Relaxed structures: CsSnF2Br

A uniaxial stress strained CsSnF2Br along [010]. Positive strain is tensile. Indices refer to the conventional cell of the ordered crystal (Cm). The atoms and the rest of the lattice relaxed, so that the only stress is the imposed one.

CsSnF2Br (Cm), relaxed in PBEsol+D3(BJ) (GPAW):
{"group": "Cm", "cell": {"a": 6.924, "b": 6.948, "c": 5.819, "beta": 104.79}, "sites": [["Br", "2a", 0.454, 0, 0.8161], ["Cs", "2a", 0.4833, 0.5, 0.9678], ["F", "4b", 0.3326, 0.21, 0.2709], ["Sn", "2a", 0.0497, 0.5, 0.353]]}

CsSnF2Br (Cm), -1.5% uniaxial strain along [010], relaxed in PBEsol (our DFT code):
{"group": "Cm", "cell": {"a": 7.035, "b": 7.025, "c": 6.047, "beta": 100.02}, "sites": [["Br", "2a", 0.4711, 0, 0.8031], ["Cs", "2a", 0.4934, 0.5, 0.9871], ["F", "4b", 0.3257, 0.205, 0.2694], ["Sn", "2a", 0.0362, 0.5, 0.3497]]}

CsSnF2Br (Cm), -1.5% uniaxial strain along [010], relaxed in PBEsol+D3(BJ) (GPAW):
{"group": "Cm", "cell": {"a": 6.927, "b": 6.844, "c": 5.855, "beta": 104.69}, "sites": [["Br", "2a", 0.4534, 0, 0.8131], ["Cs", "2a", 0.4837, 0.5, 0.9671], ["F", "4b", 0.3325, 0.2122, 0.2704], ["Sn", "2a", 0.0501, 0.5, 0.3576]]}

CsSnF2Br (Cm), -0.75% uniaxial strain along [010], relaxed in PBEsol (our DFT code):
{"group": "Cm", "cell": {"a": 7.029, "b": 7.079, "c": 6.034, "beta": 99.94}, "sites": [["Br", "2a", 0.4712, 0, 0.8032], ["Cs", "2a", 0.4932, 0.5, 0.9877], ["F", "4b", 0.3259, 0.2038, 0.2694], ["Sn", "2a", 0.0361, 0.5, 0.3489]]}

CsSnF2Br (Cm), -0.75% uniaxial strain along [010], relaxed in PBEsol+D3(BJ) (GPAW):
{"group": "Cm", "cell": {"a": 6.923, "b": 6.896, "c": 5.841, "beta": 104.64}, "sites": [["Br", "2a", 0.4539, 0, 0.8141], ["Cs", "2a", 0.4834, 0.5, 0.9677], ["F", "4b", 0.3325, 0.2109, 0.2705], ["Sn", "2a", 0.0499, 0.5, 0.356]]}

CsSnF2Br (Cm), +0.75% uniaxial strain along [010], relaxed in PBEsol (our DFT code):
{"group": "Cm", "cell": {"a": 7.013, "b": 7.186, "c": 6.014, "beta": 99.62}, "sites": [["Br", "2a", 0.4717, 0, 0.8026], ["Cs", "2a", 0.493, 0.5, 0.99], ["F", "4b", 0.3259, 0.2013, 0.2695], ["Sn", "2a", 0.0357, 0.5, 0.3471]]}

CsSnF2Br (Cm), +0.75% uniaxial strain along [010], relaxed in PBEsol+D3(BJ) (GPAW):
{"group": "Cm", "cell": {"a": 6.913, "b": 7.0, "c": 5.815, "beta": 104.57}, "sites": [["Br", "2a", 0.4543, 0, 0.8154], ["Cs", "2a", 0.4834, 0.5, 0.9693], ["F", "4b", 0.3325, 0.2084, 0.2706], ["Sn", "2a", 0.0495, 0.5, 0.3527]]}

CsSnF2Br (Cm), +1.5% uniaxial strain along [010], relaxed in PBEsol (our DFT code):
{"group": "Cm", "cell": {"a": 7.007, "b": 7.239, "c": 6.003, "beta": 99.6}, "sites": [["Br", "2a", 0.4713, 0, 0.8025], ["Cs", "2a", 0.4926, 0.5, 0.9914], ["F", "4b", 0.3262, 0.2, 0.2692], ["Sn", "2a", 0.0358, 0.5, 0.3463]]}

CsSnF2Br (Cm), +1.5% uniaxial strain along [010], relaxed in PBEsol+D3(BJ) (GPAW):
{"group": "Cm", "cell": {"a": 6.908, "b": 7.052, "c": 5.805, "beta": 104.45}, "sites": [["Br", "2a", 0.4543, 0, 0.815], ["Cs", "2a", 0.4831, 0.5, 0.9706], ["F", "4b", 0.3327, 0.2071, 0.2706], ["Sn", "2a", 0.0493, 0.5, 0.3519]]}

CsSnF2Br (Cm), +1.5% uniaxial strain along [010], other dimensions held, relaxed in PBEsol (our DFT code):
{"group": "Cm", "cell": {"a": 7.022, "b": 7.239, "c": 6.022, "beta": 99.83}, "sites": [["Br", "2a", 0.4709, 0, 0.8014], ["Cs", "2a", 0.4923, 0.5, 0.9922], ["F", "4b", 0.3267, 0.2, 0.2687], ["Sn", "2a", 0.0356, 0.5, 0.3478]]}

CsSnF2Br (Cm), +1.5% uniaxial strain along [010], other dimensions held, relaxed in PBEsol+D3(BJ) (GPAW):
{"group": "Cm", "cell": {"a": 6.924, "b": 7.052, "c": 5.82, "beta": 104.77}, "sites": [["Br", "2a", 0.454, 0, 0.8151], ["Cs", "2a", 0.483, 0.5, 0.9709], ["F", "4b", 0.3331, 0.2072, 0.2701], ["Sn", "2a", 0.0491, 0.5, 0.3524]]}
